Relaxed surfaces of BaSnLiCuS4 (I-4)

Miller indices refer to the conventional cell with roughly a = 6.6 Å, c = 8.3 Å. A slab's termination, or an adsorbate's site, needn't be the most stable one. Unless it was free, the lattice is the bulk crystal's, which may come from another functional.

A (001) slab (6 Ba, 6 Cu, 6 Li, 24 S and 6 Sn atoms), relaxed in r2SCAN+rVV10 with the first 20 atoms held:
48
Lattice="9.4031 0 0 0 9.4031 0 0 0 28.3217" pbc="T T F"
Cu 2.351 2.351 12.074
Li 7.052 2.351 12.074
Li 2.351 7.052 12.074
Cu 7.052 7.052 12.074
S 4.602 1.927 12.731
S 0.099 2.775 12.731
S 9.304 6.629 12.731
S 4.801 7.476 12.731
Ba 0 0 14.161
Sn 4.702 0 14.161
Sn 0 4.702 14.161
Ba 4.702 4.702 14.161
S 6.629 0.099 15.591
S 7.476 4.602 15.591
S 1.927 4.801 15.591
S 2.775 9.304 15.591
Li 2.351 2.351 16.248
Cu 7.052 2.351 16.248
Cu 2.351 7.052 16.248
Li 7.052 7.052 16.248
Li 2.351 2.351 8.08
S 0.108 2.008 8.534
S 4.593 2.693 8.534
S 4.435 6.655 8.53
S 0.266 7.45 8.53
Cu 2.351 7.052 8.629
Sn 0.128 0.047 9.881
Sn 4.573 4.655 9.881
Ba 9.3 4.717 10.082
Ba 4.805 9.387 10.082
S 6.518 4.801 11.339
S 7.587 9.303 11.339
S 1.981 0.106 11.427
S 2.72 4.595 11.427
S 9.301 1.849 16.844
S 4.803 2.853 16.844
S 4.466 6.71 17.24
S 0.236 7.394 17.24
Ba 5.079 0.206 18.39
Ba 9.025 4.496 18.39
Sn 0 0.075 18.514
Sn 4.702 4.626 18.514
Li 2.351 7.052 18.834
S 2.179 0.206 19.636
Cu 2.351 2.351 19.603
S 2.523 4.496 19.636
S 7.639 0.109 19.992
S 6.466 4.592 19.992

A (101) slab (6 Ba, 6 Cu, 6 Li, 24 S and 6 Sn atoms), relaxed in r2SCAN+rVV10 with the first 22 atoms held:
48
Lattice="6.649 0 0 0 10.6722 0 0 0 31.4027" pbc="T T F"
S 1.433 3.578 12.402
S 4.757 8.915 12.402
Ba 3.325 1.194 13.101
Ba 0 6.53 13.101
S 4.617 4.232 13.689
S 1.292 9.568 13.689
Li 0 2.826 14.401
Li 3.325 8.162 14.401
S 5.216 1.046 15.582
S 1.892 6.382 15.582
Sn 3.325 4.458 15.701
Sn 0 9.795 15.701
S 2.032 2.447 15.931
S 5.357 7.783 15.931
Cu 3.325 0.755 17.002
Cu 0 6.091 17.002
S 4.757 4.772 17.603
S 1.433 10.108 17.603
Ba 0 2.387 18.302
Ba 3.325 7.723 18.302
S 4.617 0.09 18.89
S 1.292 5.426 18.89
Ba 6.55 0.39 8.255
S 1.306 3.181 8.476
S 4.777 8.562 8.498
Li 6.409 6.983 9.437
Li 3.406 3.448 9.649
S 4.989 1.657 10.449
Sn 6.648 3.421 10.448
S 5.076 5.247 10.375
Sn 3.368 8.596 10.419
S 1.785 10.445 10.432
S 1.995 6.652 10.717
Cu 0.096 9.755 11.747
Cu 3.261 5.028 11.893
Li 3.337 4.131 19.52
Sn 3.312 0.092 20.893
S 1.816 2.04 20.966
S 5.307 3.671 21.017
Sn 0.11 5.644 20.985
S 5.093 7.373 21.058
S 1.955 8.839 21.237
Li 6.299 9.483 21.174
Cu 6.368 1.768 21.681
Cu 3.087 6.964 21.879
S 4.974 0.363 22.698
S 1.661 5.558 22.84
Ba 3.457 3.142 23.233

A (101) slab (8 Ba, 8 Cu, 8 Li, 32 S and 8 Sn atoms), relaxed in r2SCAN+rVV10 with the first 22 atoms held:
64
Lattice="6.649 0 0 0 10.6722 0 0 0 36.6035" pbc="T T F"
S 5.216 1.046 15.582
S 1.892 6.382 15.582
Sn 3.325 4.458 15.701
Sn 0 9.795 15.701
S 2.032 2.447 15.931
S 5.357 7.783 15.931
Cu 3.325 0.755 17.002
Cu 0 6.091 17.002
S 4.757 4.772 17.603
S 1.433 10.108 17.603
Ba 0 2.387 18.302
Ba 3.325 7.723 18.302
S 4.617 0.09 18.89
S 1.292 5.426 18.89
Li 3.325 4.02 19.602
Li 0 9.356 19.602
S 1.892 2.24 20.782
S 5.216 7.576 20.782
Sn 3.325 0.316 20.902
Sn 0 5.652 20.902
S 5.357 3.64 21.132
S 2.032 8.977 21.132
Ba 6.583 0.464 8.232
S 1.266 3.3 8.404
S 4.789 8.639 8.437
Li 6.417 7.102 9.463
Li 3.361 3.613 9.564
S 4.904 1.79 10.295
Sn 6.588 3.522 10.362
S 5.05 5.373 10.374
Sn 3.418 8.694 10.382
S 1.813 10.527 10.431
S 2.003 6.781 10.764
Cu 3.21 5.102 11.889
Cu 0.265 9.754 11.851
S 1.357 3.622 12.326
S 4.848 9.054 12.328
Ba 3.348 1.255 12.995
Ba 6.632 6.537 13.134
S 4.567 4.265 13.664
S 1.45 9.533 13.811
Li 0 2.859 14.4
Li 3.375 8.13 14.41
Cu 0.025 1.931 22.172
Cu 3.343 7.219 22.163
S 1.487 5.967 22.744
S 4.792 0.611 22.777
Ba 3.334 3.599 23.528
Ba 0.002 8.803 23.458
S 1.257 1.239 24.133
S 4.528 6.596 24.168
Li 3.34 10.66 24.664
Sn 0.037 1.413 26.204
Sn 3.22 6.568 26.164
S 1.716 8.497 26.22
S 5.237 10.111 26.179
S 5.012 3.139 26.307
S 1.88 4.618 26.438
Li 6.224 5.216 26.625
Cu 6.265 8.209 26.903
Cu 2.996 2.737 27.112
S 4.872 6.842 27.976
S 1.546 1.365 28.093
Ba 3.398 9.665 28.428

A (100) slab (4 Ba, 4 Cu, 4 Li, 16 S and 4 Sn atoms), relaxed in r2SCAN+rVV10 with the first 12 atoms held:
32
Lattice="6.649 0 0 0 8.3478 0 0 0 28.6394" pbc="T T F"
Ba 0 0 12.657
Li 3.325 2.087 12.657
Sn 0 4.174 12.657
Cu 3.325 6.261 12.657
S 1.433 5.604 13.95
S 5.357 2.744 14.09
S 4.617 6.918 14.549
S 1.892 1.43 14.69
Sn 3.325 0 15.982
Cu 0 2.087 15.982
Ba 3.325 4.174 15.982
Li 0 6.261 15.982
S 4.55 6.72 7.856
S 1.74 1.413 7.979
Sn 3.269 8.281 9.089
Ba 3.291 4.12 9.219
Li 6.31 6.813 9.485
Cu 0.253 1.67 9.615
S 4.824 1.387 10.384
S 1.982 6.906 10.661
S 1.404 2.758 11.316
S 5.15 5.54 11.362
S 4.823 1.366 17.277
S 1.92 6.932 17.323
S 1.342 2.732 17.978
S 5.149 5.561 18.255
Cu 3.072 5.844 19.025
Li 3.664 2.64 19.154
Ba 0.033 8.294 19.42
Sn 0.056 4.107 19.55
S 1.585 5.587 20.66
S 5.424 2.546 20.783

A (110) slab (6 Ba, 6 Cu, 6 Li, 24 S and 6 Sn atoms), relaxed in r2SCAN+rVV10:
48
Lattice="8.3478 0 0 0 9.4031 0 0 0 29.9047" pbc="T T F"
S 3.688 4.175 7.877
S 6.665 0.248 8.17
Li 5.587 2.396 8.244
Cu 2.421 2.789 8.828
Sn 8.083 9.381 10.042
Sn 4.25 4.705 10.213
S 5.694 6.59 10.245
Ba 4.131 9.254 10.247
Ba 8.283 4.768 10.309
S 1.3 7.547 10.271
S 1.287 1.876 10.358
S 5.579 2.744 10.609
S 2.671 4.895 12.039
S 6.881 0.039 12.145
Cu 2.006 7.137 12.495
Li 6.304 7.021 12.604
Cu 6.261 2.273 12.739
Li 2.125 2.352 12.655
S 2.751 9.326 13.026
S 6.992 4.587 13.071
S 1.514 6.638 14.819
S 5.618 1.926 14.917
Sn 4.179 0 14.952
Ba 8.346 0 14.952
Sn 0.101 4.702 14.952
Ba 4.186 4.702 14.952
S 5.618 7.478 14.988
S 1.514 2.765 15.086
S 6.992 4.817 16.833
S 2.751 0.078 16.879
Li 2.125 7.051 17.25
Cu 6.261 7.13 17.166
Li 6.304 2.382 17.3
Cu 2.006 2.266 17.41
S 6.881 9.365 17.76
S 2.671 4.508 17.866
S 5.579 6.659 19.295
S 1.287 7.527 19.547
S 1.3 1.857 19.634
Ba 8.283 4.636 19.595
Ba 4.131 0.149 19.658
S 5.694 2.813 19.66
Sn 4.25 4.698 19.691
Sn 8.083 0.022 19.863
Cu 2.421 6.614 21.076
Li 5.587 7.007 21.661
S 6.665 9.155 21.735
S 3.688 5.228 22.028

A (211) slab (4 Ba, 4 Cu, 4 Li, 16 S and 4 Sn atoms), relaxed in r2SCAN+rVV10 with the first 13 atoms held:
32
Lattice="6.287 0 0 2.0261 10.4781 0 0 0 26.4872" pbc="T T F"
Ba 5.542 9.798 11.401
S 1.896 5.129 11.589
S 2.28 9.063 11.659
Cu 3.143 3.164 12.102
S 5.263 2.077 12.173
Sn 2.771 7.009 12.802
S 5.162 6.866 12.985
Li 0.372 0.375 13.502
Ba 6.287 4.219 14.203
S 4.667 10.028 14.391
S 3.024 3.484 14.46
Cu 5.915 8.064 14.903
S 1.747 6.977 14.974
Li 5.635 9.407 8.04
S 5.632 0.08 8.636
S 5.862 4.148 8.841
Ba 2.851 4.873 8.773
S 4.526 7.643 9.045
Cu 2.827 9.025 9.375
Sn 6.277 2.048 9.958
S 2.394 1.983 10.178
Li 5.853 6.015 10.62
Sn 3.535 1.443 15.586
S 5.929 1.108 15.657
Ba 3.023 9.113 17.045
Cu 0.783 2.386 17.122
S 6.041 8.318 17.275
S 5.827 4.194 17.357
Sn 7.017 6.21 17.644
S 2.711 1.596 17.851
Li 3.435 4.004 17.958
S 2.801 6.231 18.669

A (323) slab (7 Ba, 7 Cu, 7 Li, 28 S and 7 Sn atoms), relaxed in r2SCAN+rVV10 with the first 21 atoms held:
56
Lattice="10.6722 0 0 1.1936 11.2481 0 0 0 26.2095" pbc="T T F"
S 4.29 4.021 11.392
Ba 4.142 9.386 11.392
S 7.094 10.98 11.435
Cu 4.581 1.687 11.776
S 8.225 3.984 11.767
Sn 6.214 5.236 12.161
Li 7.846 8.785 12.545
S 1.104 10.26 12.512
Ba 8.285 1.086 12.929
S 9.626 6.969 12.929
S 0.564 2.68 12.973
Cu 9.917 4.635 13.314
S 2.889 6.932 13.304
Sn 0.878 8.184 13.698
S 5.246 1.96 14.049
Li 1.316 0.485 14.082
Ba 2.949 4.034 14.467
S 5.9 5.627 14.51
S 4.29 9.917 14.466
S 8.225 9.88 14.841
Cu 4.581 7.583 14.851
S 6.244 1.339 7.878
Li 3.111 9.022 8.132
S 5.502 9.088 8.326
Ba 4.147 3.432 8.405
S 6.79 5.047 8.434
Cu 6.174 7.058 8.939
S 9.382 9.262 8.886
Sn 7.366 10.548 9.045
Li 7.768 2.752 9.155
S 1.173 4.347 9.417
S 1.761 8.072 9.742
S 9.627 1.011 9.84
Ba 9.453 6.333 9.755
Cu 11.142 9.956 10.201
S 2.907 1.062 10.269
Sn 0.847 2.282 10.602
Li 2.379 5.954 10.906
S 6.493 7.387 11.199
Sn 6.244 11.169 15.241
S 10.621 4.822 15.55
Ba 8.419 6.943 15.945
Cu 10.202 10.431 15.976
S 8.749 1.353 16.096
S 1.647 1.555 16.201
S 11.407 8.556 16.159
Li 1.474 6.176 16.732
S 5.323 7.748 17.116
Li 6.819 2.123 17.221
Sn 10.4 2.874 17.223
Cu 3.516 2.206 17.263
Sn 5.369 5.383 17.274
Ba 3.289 10.113 17.362
S 4.936 0.52 17.599
S 3.245 4.417 17.609
S 7.37 4.435 17.932

A (111) slab (6 Ba, 6 Cu, 6 Li, 24 S and 6 Sn atoms), relaxed in r2SCAN+rVV10 with the first 16 atoms held:
48
Lattice="9.4031 0 0 4.7016 9.5807 0 0 0 27.3982" pbc="T T F"
S 9.304 7.158 12.043
Cu 7.052 7.938 11.997
Li 11.754 7.938 11.997
S 1.927 3.769 12.232
S 7.476 3.671 12.405
Ba 4.702 4.966 13.021
Sn 9.403 4.966 13.021
S 4.801 1.63 13.353
Li 2.351 1.994 14.045
Cu 7.052 1.994 14.045
S 9.304 1.214 14.092
S 6.629 7.406 14.28
S 12.178 7.308 14.454
Sn 4.702 8.603 15.069
Ba 9.403 8.603 15.069
S 9.503 5.267 15.402
S 4.696 9.367 7.52
Li 10.007 2.147 7.62
S 6.678 6.034 8.134
S 12.122 6.09 8.466
Cu 7.615 0.112 8.583
Sn 4.796 7.242 8.838
Ba 9.33 7.196 8.967
S 9.572 3.887 9.081
Li 7.071 4.232 9.687
S 4.54 3.592 9.943
Cu 2.308 4.305 9.871
S 2.744 0.007 10.371
S 6.507 0.124 10.377
Ba 9.434 1.415 10.995
Sn 4.548 1.45 10.966
S 4.825 7.648 11.258
S 4.512 4.826 16.14
Cu 11.709 5.65 16.093
Li 7.126 5.685 16.174
S 2.712 1.415 16.328
S 6.594 1.492 16.258
Sn 4.66 2.607 17.138
Ba 9.35 2.644 17.204
S 4.746 8.768 17.5
Cu 6.925 9.091 17.56
S 8.878 8.348 18.192
S 11.177 5.173 18.266
S 7.427 4.834 18.428
Ba 4.644 5.918 19.011
Sn 9.224 6.184 19.442
S 4.531 2.766 19.504
Li 4.618 0.505 19.597

A (125) slab (8 Ba, 8 Cu, 8 Li, 32 S and 8 Sn atoms), relaxed in r2SCAN+rVV10 with the first 22 atoms held:
64
Lattice="11.3113 0 0 -1.5402 11.2059 0 0 0 27.4898" pbc="T T F"
Li 6.898 7.794 11.947
S 0.209 1.295 12.267
Sn 3.196 9.048 12.311
S 1.785 10.963 12.648
Cu -0.505 10.303 12.675
S 3.331 3.508 12.772
Ba 8.645 0.352 13.039
S 7.047 3.035 13.013
Li 4.944 1.607 13.403
S 8.026 6.315 13.723
Sn 1.242 2.862 13.767
Cu 8.852 4.117 14.131
S -0.169 4.776 14.103
S -0.164 8.528 14.227
Ba 5.151 5.372 14.495
S 3.552 8.055 14.468
Li 1.449 6.627 14.859
S 6.072 0.129 15.179
Sn 9.059 7.882 15.222
Cu 5.358 9.137 15.586
S 7.648 9.796 15.559
S 9.193 2.342 15.683
S 7.85 7.842 8.503
S 0.32 5.957 8.609
S -0.508 10.502 8.584
Cu 9.427 6.302 8.77
Ba 4.719 7.856 8.807
S 3.129 10.405 8.798
Li 1.207 8.966 9.161
S 5.654 2.251 9.433
Sn 8.701 9.91 9.452
S 8.76 0.625 9.58
Cu 6.505 0.124 9.761
S 1.054 4.466 9.932
Ba 2.751 1.434 10.015
S 8.853 4.476 9.994
Li 10.254 2.553 10.216
Sn 6.682 3.91 10.782
S 2.19 7.433 10.878
S 5.247 5.847 11.145
Cu 2.901 5.224 11.173
S 5.335 9.632 11.367
Ba -0.733 6.537 11.657
S 8.963 9.225 11.776
S 1.573 1.836 15.892
Ba 1.699 10.399 16.024
Li 10.838 0.461 16.231
S 2.618 5.164 16.634
Sn 7.138 1.653 16.715
Cu 3.289 2.988 17.113
S 5.718 3.579 17.129
Ba -0.156 4.167 17.224
S 5.454 7.47 17.258
S 9.229 6.684 17.395
Li 6.977 5.664 17.453
Cu -0.476 8.127 17.9
S -1.054 10.348 18.067
S 1.69 8.344 18.35
S 3.529 1.21 18.599
Sn 3.508 6.479 18.607
Ba 7.436 9.342 18.6
S 7.619 0.872 18.916
Li 5.563 2.054 19.192
Sn 0.85 10.518 19.768

A (213) slab (6 Ba, 6 Cu, 6 Li, 24 S and 6 Sn atoms), relaxed in r2SCAN+rVV10 with the first 18 atoms held:
48
Lattice="6.287 0 0 -2.771 14.446 0 0 0 27.9918" pbc="T T F"
Cu 4.633 4.993 11.965
S -0.406 14.189 11.963
Ba 1.49 2.698 12.473
S -0.257 10.455 12.925
Li 4.633 0.402 12.981
S 2.615 12.411 13.305
Sn -1.281 12.553 13.489
S 1.981 7.893 13.729
S -0.406 5.008 13.995
Cu 1.862 10.258 13.997
Ba -1.281 7.963 14.505
S 6.03 1.274 14.957
Li 1.862 5.667 15.012
S 2.615 3.23 15.337
Sn 5.006 3.372 15.52
S -0.79 13.158 15.761
Cu 1.862 1.077 16.028
S 3.11 10.273 16.027
S 5 3.915 8.085
Ba 4.047 6.674 8.712
S 2.557 14.427 8.999
Li 0.847 3.858 9.096
S 1.857 1.754 9.279
Sn 4.253 2.06 9.431
S -1.778 11.873 9.698
S 2.22 8.912 9.882
Cu -1.681 14.12 9.991
Ba 1.326 11.941 10.364
S 2.259 5.216 10.722
Li 4.375 9.93 11.064
S -1.038 7.156 11.379
Sn 1.378 7.341 11.466
S 4.701 2.708 11.744
Ba 2.202 13.14 16.529
S 3.254 6.504 16.892
S -0.03 8.08 17.493
Cu -0.88 6.055 17.587
Sn 2.314 8.669 17.628
S -0.707 3.839 17.895
S 2.974 1.046 18.093
Ba 2.368 4.003 18.372
Li -1.043 9.905 18.748
Li 5.233 1.281 18.817
S 0.43 11.732 18.799
Cu 2.555 11.533 19.512
S 3.371 13.604 19.497
S 3.135 9.386 19.758
Sn -0.425 13.778 19.927

A (114) slab (6 Ba, 6 Cu, 6 Li, 24 S and 6 Sn atoms), relaxed in r2SCAN+rVV10 with the first 21 atoms held:
48
Lattice="9.4031 0 0 4.7016 10.2879 0 0 0 27.6388" pbc="T T F"
S 6.629 0.294 11.715
S 9.304 7.422 11.681
S 2.775 0.112 11.796
Cu 7.052 8.076 12.109
Li 11.754 8.076 12.109
Sn 4.702 0.783 13.063
Ba 9.403 0.783 13.063
S 9.503 3.899 13.244
S 4.602 3.125 13.588
S 6.629 6.284 13.622
S 12.178 6.102 13.703
Cu 2.351 3.778 14.016
Li 7.052 3.778 14.016
Sn 4.702 6.774 14.97
Ba 9.403 6.774 14.97
S 9.503 9.89 15.152
S 1.927 1.987 15.53
S 4.602 9.115 15.496
S 7.476 1.805 15.611
Li 7.052 9.769 15.924
Cu 11.754 9.769 15.924
S 6.642 8.514 8.327
Li 7.035 6.217 8.519
S 12.11 7.893 8.986
Ba 9.469 9.553 9.288
Sn 4.621 9.179 9.439
S 4.827 2.308 9.546
S 9.173 1.299 9.727
S 11.21 4.424 9.759
Li 2.276 2.088 10.038
S 7.341 4.387 10.028
Cu 6.983 2.017 10.155
Sn 9.406 5.029 11.1
Ba 4.459 5.105 11.065
S 4.85 8.252 11.708
Ba 4.745 2.352 16.812
Sn 9.398 2.436 16.928
S 4.765 5.499 17.091
Cu 7.047 5.727 17.323
S 9.101 4.784 17.431
S 7.469 7.943 17.43
S 11.24 8.074 17.478
Li 11.448 5.713 17.576
Ba 4.671 8.442 18.542
Cu 2.274 0.859 19.038
S 9.576 1.216 19
Sn 9.293 8.346 19.179
S 4.36 0.576 19.25

A (123) slab (6 Ba, 6 Cu, 6 Li, 24 S and 6 Sn atoms), relaxed in r2SCAN+rVV10 with the first 18 atoms held:
48
Lattice="6.287 0 0 2.771 14.446 0 0 0 27.8629" pbc="T T F"
Li 7.404 9.453 11.836
S 2.514 0.228 11.963
Ba 4.261 11.748 12.344
S 2.365 4.02 12.667
Cu 7.404 14.043 12.852
S 5.386 1.841 13.133
Sn 1.49 1.893 13.36
S 4.752 6.747 13.643
Li 4.633 4.188 13.868
S 2.514 9.409 13.995
Ba 1.49 6.483 14.376
S 8.652 13.201 14.699
Cu 4.633 8.779 14.884
S 5.386 11.022 15.165
Sn 7.777 11.074 15.392
S 1.981 1.482 15.675
Li 4.633 13.369 15.899
S 6.03 4.144 16.027
S 8.014 10.343 8.344
Ba 6.834 7.636 8.505
S 7.958 14.419 8.645
S 4.679 12.442 9.085
Cu 3.734 10.424 9.249
Sn 7.058 12.369 9.329
Li 1.101 0.347 9.543
S 1.161 2.898 9.489
S 5.246 5.392 9.932
Ba 4.215 2.432 10.201
S 5.057 9.167 10.539
Cu 1.144 4.711 10.782
S 1.794 7.016 11.158
Sn 4.213 7.036 11.331
S 7.473 11.971 11.715
Ba 4.979 1.241 16.442
S 5.77 7.876 16.713
Cu 1.901 3.492 16.812
S 2.663 5.635 17.175
Sn 5.05 5.727 17.563
S 8.364 10.843 17.759
S 5.777 13.378 17.988
Ba 5.15 10.413 18.238
Cu 7.976 12.957 18.439
S 2.882 2.661 18.751
Li 1.77 4.753 19.25
S 6.003 0.391 19.306
Li 5.1 2.781 19.695
Sn 2.175 0.492 19.789
S 5.755 5.14 19.753

A (215) slab (8 Ba, 8 Cu, 8 Li, 32 S and 8 Sn atoms), relaxed in r2SCAN+rVV10 with the first 24 atoms held:
64
Lattice="11.3113 0 0 1.5402 11.2059 0 0 0 27.5822" pbc="T T F"
Ba 0.828 4.667 11.675
Cu 8.438 3.412 12.039
S 1.667 9.755 12.267
Sn 4.737 2.157 12.403
S 3.49 0.137 12.771
Li 1.035 0.903 12.767
S 4.953 7.853 12.956
S 8.421 8.277 13.074
Ba 10.185 10.854 13.131
Cu 6.484 9.599 13.495
S 9.484 4.735 13.723
Sn 2.782 8.344 13.859
S 1.536 6.324 14.227
Li 10.392 7.089 14.223
S 1.459 2.834 14.412
S 4.927 3.257 14.53
Ba 6.691 5.834 14.587
Cu 2.989 4.579 14.951
S 7.529 10.922 15.179
Sn 10.599 3.324 15.315
S 9.353 1.304 15.682
Li 6.898 2.069 15.679
S 10.816 9.02 15.868
S 2.973 9.444 15.986
S 9.324 3.13 8.434
Li 10.788 5.125 8.452
S 4.732 0.695 8.81
S 1.918 5.599 8.808
S 1.2 0.882 8.859
Ba 6.276 3.233 8.919
S 6.939 8.284 9.26
Li 8.089 10.423 9.284
Cu 3.026 1.913 9.535
Sn 10.265 1.248 9.578
S 10.578 10.348 9.757
Ba 4.356 9.746 10.102
S 10.415 6.811 10.169
S 2.352 7.096 10.17
Cu 11.884 8.568 10.524
S 3.65 3.643 10.847
Sn 8.18 7.195 10.912
Li 4.555 5.982 11.282
S 6.995 5.126 11.386
S 6.944 1.7 11.574
S 10.352 2.064 11.879
Ba 3.216 0.71 15.962
Cu 12.397 10.789 16.378
S 4.011 5.765 16.79
Sn 8.648 9.548 16.846
S 7.612 7.396 17.214
S 7.239 3.885 17.258
Cu 8.815 5.527 17.332
Ba 1.36 7.134 17.312
Li 5.121 8.029 17.271
S 10.879 4.576 17.433
Li 1.698 3.112 17.775
S 0.634 0.955 18.025
S 4.02 2.365 18.541
S 5.256 10.021 18.598
Cu 5.294 0.478 18.698
Ba 9.187 2.056 18.708
Sn 5.292 4.66 18.701
S 8.896 10.864 18.842
Sn 2.424 0.513 19.832
